Relaxed structures: P42/mnm TaO2(100) on I41/amd Mo2N(101)

4 cells of TaO2(100) on 3 of Mo2N(101), with [010] along [11-1]; the film is strained by +3.0% and −1.4% in the plane and −1.0% along its normal. The learned potential PET-MAD placed the film on the substrate, for up to three pairs of terminations. DFT then relaxed up to 6 Å on each side of the interface, with the rest of the substrate held and the rest of the film rigid, and the same atoms of each slab alone.

The interface (48 Mo, 24 N, 40 O and 20 Ta atoms), relaxed in r2SCAN+rVV10:
132
Lattice="-2.1276 4.4924 0 -10.6381 -4.4924 0 0 0 40.32" pbc="T T F"
N -8.518 -2.519 6.756
N -6.391 1.973 6.756
N -2.135 1.973 6.756
Mo -10.643 -2.521 6.981
Mo -6.388 -2.521 6.981
Mo -4.26 1.972 6.981
N -10.645 -4.358 7.632
N -8.517 0.134 7.632
N -4.262 0.134 7.632
Mo -10.642 0.214 7.798
Mo -6.386 0.214 7.798
Mo -2.131 0.214 7.798
Mo -8.508 -1.609 8.631
Mo -4.253 -1.609 8.631
Mo -2.125 2.884 8.631
Mo -10.639 -3.211 9.507
Mo -8.512 1.282 9.507
Mo -4.256 1.282 9.507
Mo -10.639 -0.392 10.436
Mo -6.383 -0.392 10.436
Mo -2.128 -0.392 10.436
N -8.517 -0.547 10.529
N -4.261 -0.547 10.529
N -2.134 3.945 10.529
N -10.642 -2.279 11.41
N -6.387 -2.279 11.41
N -4.259 2.214 11.41
Mo -8.511 -2.386 11.493
Mo -6.383 2.106 11.493
Mo -2.128 2.106 11.493
Mo -10.638 -4.128 12.43
Mo -8.511 0.364 12.43
Mo -4.255 0.364 12.43
Mo -10.638 -1.183 13.261
Mo -6.383 -1.183 13.261
Mo -4.255 3.31 13.261
Mo -8.511 -2.925 14.198
Mo -6.383 1.567 14.198
Mo -2.128 1.567 14.198
N -10.638 -3.023 14.251
N -8.511 1.469 14.251
N -4.255 1.47 14.251
Mo -8.511 -0.371 15.241
Mo -4.255 -0.371 15.241
N -10.638 -0.273 15.188
N -6.383 -0.273 15.188
N -2.128 -0.273 15.188
Mo -2.128 4.122 15.241
Mo -10.624 -2.127 16.163
Mo -6.347 -2.12 16.2
Mo -4.281 2.374 16.189
Mo -10.642 0.849 16.969
Mo -6.368 0.815 17.015
Mo -2.143 0.847 16.963
Mo -2.16 3.485 17.837
Mo -8.524 -0.863 17.903
Mo -4.258 -0.897 17.885
N -10.627 -0.99 17.954
N -6.364 -0.996 18.068
N -4.267 3.585 18.073
Mo -10.647 -2.913 18.843
N -8.505 -2.733 18.837
N -2.108 1.61 18.939
Mo -4.258 1.686 18.905
Mo -8.494 1.642 19.067
N -6.363 1.889 19.067
Mo -10.643 -0.115 19.868
Mo -6.641 0.004 19.916
Mo -2.013 -0.181 20.103
Mo -2.073 3.014 20.442
Mo -8.483 -1.887 20.631
Mo -3.996 -1.643 20.864
O -7.262 -0.611 21.817
O -1.766 1.356 21.756
O -4.301 0.099 22.096
Ta -9.145 0.287 22.124
O -9.446 -1.69 22.391
Ta -3.604 2.019 22.418
Ta -11.396 -1.409 22.637
Ta -6.124 0.853 22.606
O -10.622 0.234 23.587
O -7.94 1.324 23.557
O -2.537 3.416 23.678
O -5.222 2.286 23.793
O -2.841 0.759 24.124
O -10.824 -2.765 24.174
O -5.513 -0.472 24.292
O -8.049 -1.691 24.471
Ta -9.14 -3.126 25.084
Ta -6.295 -2.019 25.109
Ta -3.593 -0.826 25.074
Ta -1.159 0.151 25.06
O -12.014 -0.18 26.11
O -9.395 0.913 26.1
O -6.744 2.064 26.14
O -4.114 3.18 26.218
O -9.65 -1.933 26.605
O -4.353 0.347 26.577
O -1.637 1.478 26.554
O -6.954 -0.819 26.656
Ta -11.418 -1.456 27.557
Ta -8.759 -0.333 27.557
Ta -6.099 0.79 27.557
Ta -3.44 1.913 27.557
O -10.52 0.093 28.608
O -7.861 1.216 28.608
O -5.201 2.339 28.608
O -2.541 3.462 28.608
O -10.801 -2.676 29.025
O -8.142 -1.552 29.025
O -5.482 -0.429 29.025
O -2.823 0.694 29.025
Ta -9.017 -3.16 29.999
Ta -6.358 -2.037 29.999
Ta -3.698 -0.914 29.999
Ta -1.039 0.209 29.999
O -12.024 -0.272 31.05
O -9.365 0.852 31.05
O -6.705 1.975 31.05
O -4.046 3.098 31.05
O -9.564 -2.071 31.641
O -6.904 -0.948 31.641
O -4.245 0.176 31.641
O -1.585 1.299 31.641
Ta -11.39 -1.486 32.367
Ta -8.73 -0.362 32.367
Ta -6.071 0.761 32.367
Ta -3.411 1.884 32.367
O -10.218 -0.542 33.595
O -7.558 0.581 33.595
O -4.899 1.704 33.595
O -2.239 2.828 33.595

The strained slab of P42/mnm TaO2(100) alone (40 O and 20 Ta atoms), relaxed in r2SCAN+rVV10:
60
Lattice="-2.1276 4.4924 0 -10.6381 -4.4924 0 0 0 25.6" pbc="T T F"
O -7.168 -0.023 6.915
O -1.849 2.224 6.915
O -9.956 -1.313 6.977
O -4.637 0.934 6.976
Ta -8.65 -0.421 7.989
Ta -3.33 1.825 7.989
Ta -11.5 -1.129 8.265
Ta -6.18 1.115 8.264
O -10.36 0.421 8.691
O -5.041 2.666 8.692
O -8.103 1.316 8.795
O -2.785 3.562 8.795
O -10.832 -2.455 9.377
O -8.067 -1.531 9.377
O -5.513 -0.21 9.377
O -2.748 0.715 9.377
Ta -9.063 -3.195 10.365
Ta -6.152 -1.958 10.391
Ta -3.744 -0.949 10.365
Ta -0.833 0.289 10.391
O -9.308 0.915 11.348
O -3.989 3.162 11.349
O -11.944 -0.251 11.491
O -6.625 1.995 11.49
O -9.568 -1.901 11.792
O -6.919 -0.799 11.803
O -4.248 0.345 11.792
O -1.6 1.447 11.804
Ta -11.336 -1.472 12.838
Ta -8.676 -0.349 12.838
Ta -6.016 0.774 12.838
Ta -3.357 1.897 12.838
O -10.437 0.077 13.888
O -7.778 1.2 13.888
O -5.118 2.323 13.888
O -2.459 3.446 13.888
O -10.719 -2.692 14.305
O -8.059 -1.569 14.305
O -5.4 -0.445 14.305
O -2.74 0.678 14.305
Ta -8.934 -3.176 15.28
Ta -6.275 -2.053 15.28
Ta -3.615 -0.93 15.28
Ta -0.956 0.193 15.28
O -11.942 -0.287 16.33
O -9.282 0.836 16.33
O -6.623 1.959 16.33
O -3.963 3.082 16.33
O -9.481 -2.087 16.922
O -6.822 -0.964 16.922
O -4.162 0.159 16.922
O -1.503 1.283 16.922
Ta -11.307 -1.502 17.648
Ta -8.648 -0.379 17.648
Ta -5.988 0.745 17.648
Ta -3.329 1.868 17.648
O -10.135 -0.558 18.875
O -7.476 0.565 18.875
O -4.816 1.688 18.875
O -2.157 2.812 18.875

The interface (48 Mo, 24 N, 40 O and 20 Ta atoms), relaxed in r2SCAN+rVV10:
132
Lattice="-2.1276 4.4924 0 -10.6381 -4.4924 0 0 0 40.32" pbc="T T F"
N -10.638 -4.41 6.722
N -8.511 0.082 6.722
N -4.255 0.082 6.722
Mo -10.637 0.324 6.927
Mo -6.382 0.324 6.927
Mo -2.127 0.324 6.927
Mo -8.507 -1.629 7.739
Mo -4.252 -1.629 7.739
Mo -2.124 2.863 7.739
Mo -10.633 -3.173 8.493
Mo -8.505 1.319 8.493
Mo -4.25 1.32 8.493
Mo -10.635 -0.432 9.36
Mo -6.379 -0.432 9.36
Mo -2.124 -0.432 9.36
N -8.513 -0.565 9.51
N -4.258 -0.565 9.51
N -2.131 3.928 9.51
N -10.641 -2.251 10.439
N -6.386 -2.251 10.439
N -4.258 2.241 10.439
Mo -8.509 -2.368 10.589
Mo -6.381 2.125 10.589
Mo -2.126 2.125 10.589
Mo -10.635 -4.097 11.428
Mo -8.507 0.396 11.428
Mo -4.252 0.396 11.428
Mo -10.638 -1.183 12.259
Mo -6.383 -1.183 12.259
Mo -4.255 3.31 12.259
N -10.638 -3.023 13.248
Mo -8.511 -2.925 13.196
N -8.511 1.469 13.248
N -4.255 1.47 13.248
Mo -6.383 1.567 13.196
Mo -2.128 1.567 13.196
Mo -8.511 -0.371 14.238
Mo -4.255 -0.371 14.238
N -10.638 -0.273 14.185
N -6.383 -0.273 14.185
N -2.128 -0.273 14.185
Mo -2.128 4.122 14.238
Mo -10.638 -2.113 15.175
Mo -6.383 -2.113 15.175
Mo -4.255 2.379 15.175
Mo -10.617 0.825 15.99
Mo -6.4 0.811 15.993
Mo -2.139 0.839 15.991
Mo -4.249 -0.864 16.934
Mo -2.14 3.628 16.868
N -10.65 -1.016 16.981
N -6.378 -1.024 16.976
Mo -8.519 -0.899 16.961
N -4.256 3.546 17.048
N -8.509 -2.775 17.933
N -6.381 1.789 17.92
N -2.128 1.802 17.887
Mo -8.51 1.615 17.978
Mo -4.269 1.674 18.015
Mo -10.631 -2.823 18.056
Mo -10.623 -0.131 18.931
Mo -6.442 -0.077 18.86
Mo -2.134 0.035 18.975
Mo -2.088 2.686 19.727
Mo -8.611 -1.809 19.796
Mo -6.244 2.608 19.808
Mo -4.282 0.794 20.433
Mo -8.506 0.84 20.518
Mo -10.746 -3.448 20.643
N -8.55 -3.602 20.817
N -6.391 0.669 20.751
N -2.229 1.002 21.021
O -8.527 -0.967 21.676
O -4.904 2.58 21.654
O -2.114 3.759 21.74
Ta -10.658 -0.889 21.773
O -8.201 1.549 22.466
Ta -6.212 1.419 22.611
Ta -3.088 2.227 22.555
O -6.571 -0.312 23.455
Ta -8.619 -0.175 23.539
O -4.304 0.893 23.61
O -10.07 -1.465 23.753
O -1.781 1.914 23.872
O -4.093 3.587 24.033
O -10.064 -4.088 24.281
O -6.765 2.435 24.252
O -9.459 1.151 24.661
Ta -3.773 -0.391 25.041
Ta -9.18 -2.657 25.127
Ta -6.468 -1.494 25.074
Ta -1.246 0.585 25.125
O -5.59 -0.02 26.142
O -10.87 -2.311 26.215
O -8.19 -1.166 26.286
O -2.904 1.058 26.257
O -5.286 2.796 26.542
O -7.947 1.717 26.621
O -2.623 3.917 26.617
O -10.687 0.622 26.735
Ta -11.521 -0.986 27.592
Ta -8.862 0.137 27.592
Ta -6.202 1.26 27.592
Ta -3.543 2.383 27.592
O -9.76 -1.412 28.642
O -7.1 -0.289 28.642
O -4.441 0.834 28.642
O -1.781 1.957 28.642
O -12.138 0.233 29.059
O -9.479 1.356 29.059
O -6.819 2.479 29.059
O -4.159 3.602 29.059
Ta -9.135 -2.652 30.034
Ta -6.476 -1.528 30.034
Ta -3.816 -0.405 30.034
Ta -1.157 0.718 30.034
O -10.915 -2.171 31.084
O -8.256 -1.048 31.084
O -5.596 0.075 31.084
O -2.937 1.198 31.084
O -10.716 0.751 31.676
O -8.057 1.874 31.676
O -5.397 2.997 31.676
O -2.737 4.121 31.676
Ta -11.549 -0.957 32.402
Ta -8.89 0.166 32.402
Ta -6.23 1.289 32.402
Ta -3.571 2.412 32.402
O -10.062 -0.778 33.629
O -7.402 0.346 33.629
O -4.743 1.469 33.629
O -2.083 2.592 33.629

The interface (48 Mo, 24 N, 40 O and 20 Ta atoms), relaxed in r2SCAN+rVV10:
132
Lattice="-2.1276 4.4924 0 -10.6381 -4.4924 0 0 0 40.32" pbc="T T F"
Mo -10.642 0.096 6.831
Mo -6.387 0.096 6.831
Mo -2.132 0.096 6.831
Mo -8.506 -0.887 7.812
Mo -4.251 -0.887 7.812
Mo -2.123 3.605 7.812
N -8.506 -2.869 8.039
N -6.378 1.623 8.039
N -2.123 1.623 8.039
Mo -10.633 -2.466 8.488
Mo -6.378 -2.466 8.488
Mo -4.251 2.026 8.488
N -10.644 -4.32 9.485
Mo -10.64 0.132 9.536
Mo -6.384 0.132 9.536
Mo -2.129 0.132 9.536
N -8.516 0.173 9.485
N -4.261 0.173 9.485
Mo -8.51 -1.642 10.484
Mo -4.255 -1.642 10.484
Mo -2.127 2.851 10.484
Mo -10.637 -3.154 11.238
Mo -8.509 1.339 11.238
Mo -4.254 1.339 11.238
N -8.511 -0.546 12.244
N -4.255 -0.546 12.244
Mo -10.638 -0.448 12.191
Mo -6.383 -0.448 12.191
Mo -2.128 -0.448 12.191
N -2.128 3.947 12.244
Mo -8.511 -2.386 13.233
N -10.638 -2.288 13.181
N -6.383 -2.288 13.181
Mo -6.383 2.106 13.233
Mo -2.128 2.106 13.233
N -4.255 2.204 13.181
Mo -10.638 -4.128 14.171
Mo -8.511 0.364 14.171
Mo -4.255 0.364 14.171
Mo -10.638 -1.183 15.002
Mo -6.383 -1.183 15.002
Mo -4.255 3.31 15.002
N -10.644 -3.078 15.923
Mo -8.498 -2.849 15.899
Mo -6.388 1.592 15.945
Mo -2.139 1.615 15.907
N -4.264 1.438 15.971
N -8.513 1.47 16.017
Mo -8.496 -0.403 16.939
N -2.135 -0.22 16.903
N -10.636 -0.148 16.921
Mo -4.273 -0.408 16.973
N -6.386 -0.237 16.951
Mo -2.143 4.097 16.962
Mo -10.637 -2.034 17.774
Mo -4.274 2.421 17.889
Mo -6.338 -2.068 17.987
Mo -8.515 -3.545 18.733
Mo -2.15 0.87 18.721
Mo -6.352 0.87 18.816
N -10.646 -0.894 19.518
Mo -2.134 3.543 19.549
Mo -8.564 -1.028 19.594
Mo -4.163 -1.127 19.695
N -4.228 3.565 19.69
N -6.379 -0.933 19.828
Mo -10.655 -2.765 20.329
Mo -4.293 1.68 20.53
Mo -8.63 1.714 20.627
N -2.131 1.72 20.623
N -8.578 -2.852 20.78
N -6.44 1.568 20.831
O -8.44 -0.168 21.647
O -4.253 -0.187 21.555
O -10.861 -1.499 21.99
Ta -6.324 -0.192 22.052
Ta -8.989 -1.859 22.581
Ta -1.535 1.693 22.587
O -3.522 1.998 22.818
O -1.817 -0.012 23.407
O -5.302 -1.326 23.547
Ta -3.881 -0.035 23.524
O -10.055 -3.365 23.574
O -7.619 -2.371 23.785
O -7.206 0.506 23.808
O -9.844 -0.664 24.08
O -1.784 2.838 24.24
O -4.607 1.206 24.791
Ta -3.736 3.036 24.827
Ta -11.541 -0.045 24.965
Ta -8.911 0.92 24.981
Ta -6.479 1.979 24.981
O -0.656 0.133 25.926
O -3.27 -0.873 25.986
O -5.959 -2.028 26.107
O -8.559 -3.229 26.188
O -8.343 -0.4 26.425
O -11.016 -1.46 26.48
O -3.016 1.934 26.471
O -5.868 0.888 26.693
Ta -9.274 -1.891 27.454
Ta -6.614 -0.768 27.454
Ta -3.955 0.355 27.454
Ta -1.295 1.478 27.454
O -10.172 -3.44 28.504
O -7.512 -2.317 28.504
O -4.853 -1.194 28.504
O -2.193 -0.071 28.504
O -9.891 -0.672 28.921
O -7.231 0.451 28.921
O -4.572 1.575 28.921
O -1.912 2.698 28.921
Ta -11.675 -0.187 29.896
Ta -9.015 0.936 29.896
Ta -6.356 2.059 29.896
Ta -3.696 3.182 29.896
O -8.668 -3.076 30.946
O -6.008 -1.953 30.946
O -3.349 -0.83 30.946
O -0.689 0.293 30.946
O -11.128 -1.277 31.538
O -8.469 -0.153 31.538
O -5.809 0.97 31.538
O -3.15 2.093 31.538
Ta -9.302 -1.862 32.264
Ta -6.642 -0.738 32.264
Ta -3.983 0.385 32.264
Ta -1.323 1.508 32.264
O -10.474 -2.805 33.491
O -7.815 -1.682 33.491
O -5.155 -0.559 33.491
O -2.496 0.564 33.491
